Relaxed point defects in ZnPt3 (Pm-3m)

Each is one defect in a periodic cell, named by the atoms that it adds and removes. Nearby atoms may have rearranged, and its site needn't be the most stable one. Unless it was free, the lattice is the bulk crystal's, which may come from another functional.

One Pt vacancy (Pt35Zn12), relaxed in r2SCAN:
47
Lattice="3.8949 7.7898 3.8949 3.8949 3.8949 -7.7898 -7.7898 3.8949 3.8949" pbc="T T T"
Zn 3.892 3.95 -7.731
Pt 1.976 3.937 -5.843
Pt 0.012 5.841 -5.844
Pt 5.814 7.748 -5.842
Zn 3.898 7.735 -3.954
Pt 1.968 5.845 -3.929
Pt -1.939 5.851 -3.885
Zn 0 7.79 -3.895
Pt 5.842 9.737 -3.895
Pt 3.893 5.844 -1.979
Pt 1.948 7.789 -1.957
Pt 3.888 9.726 -1.955
Pt 0.002 1.946 -1.916
Pt -1.941 3.899 -1.938
Pt 1.947 3.895 -1.947
Pt 0.007 5.832 -1.914
Pt -3.895 5.873 -1.946
Pt -1.971 7.827 -1.949
Pt -0.012 9.739 -1.946
Pt 1.947 11.685 -1.947
Zn -3.896 7.851 -0.062
Pt -1.917 1.951 0.04
Pt -1.947 5.842 0
Pt 1.96 5.834 0.006
Zn 0.005 7.79 0.01
Zn 3.895 7.79 0
Pt -1.978 9.734 -0.04
Pt 1.948 9.74 0.006
Pt 5.83 9.745 -0.006
Zn 0 11.69 0.01
Zn 3.895 11.682 0
Zn 0.001 3.834 0.062
Pt -1.924 3.858 1.949
Pt 0 5.811 1.946
Pt -3.902 5.852 1.914
Pt -1.954 7.786 1.938
Pt 0 9.737 1.947
Pt -1.949 11.685 1.935
Pt -5.843 3.895 1.957
Pt 1.949 7.79 1.96
Pt -5.863 5.84 3.929
Pt -1.956 5.834 3.885
Zn -3.895 7.792 3.895
Zn 0 7.784 3.885
Pt -1.948 9.734 3.888
Zn -0.005 11.684 3.885
Pt -3.888 9.748 5.85
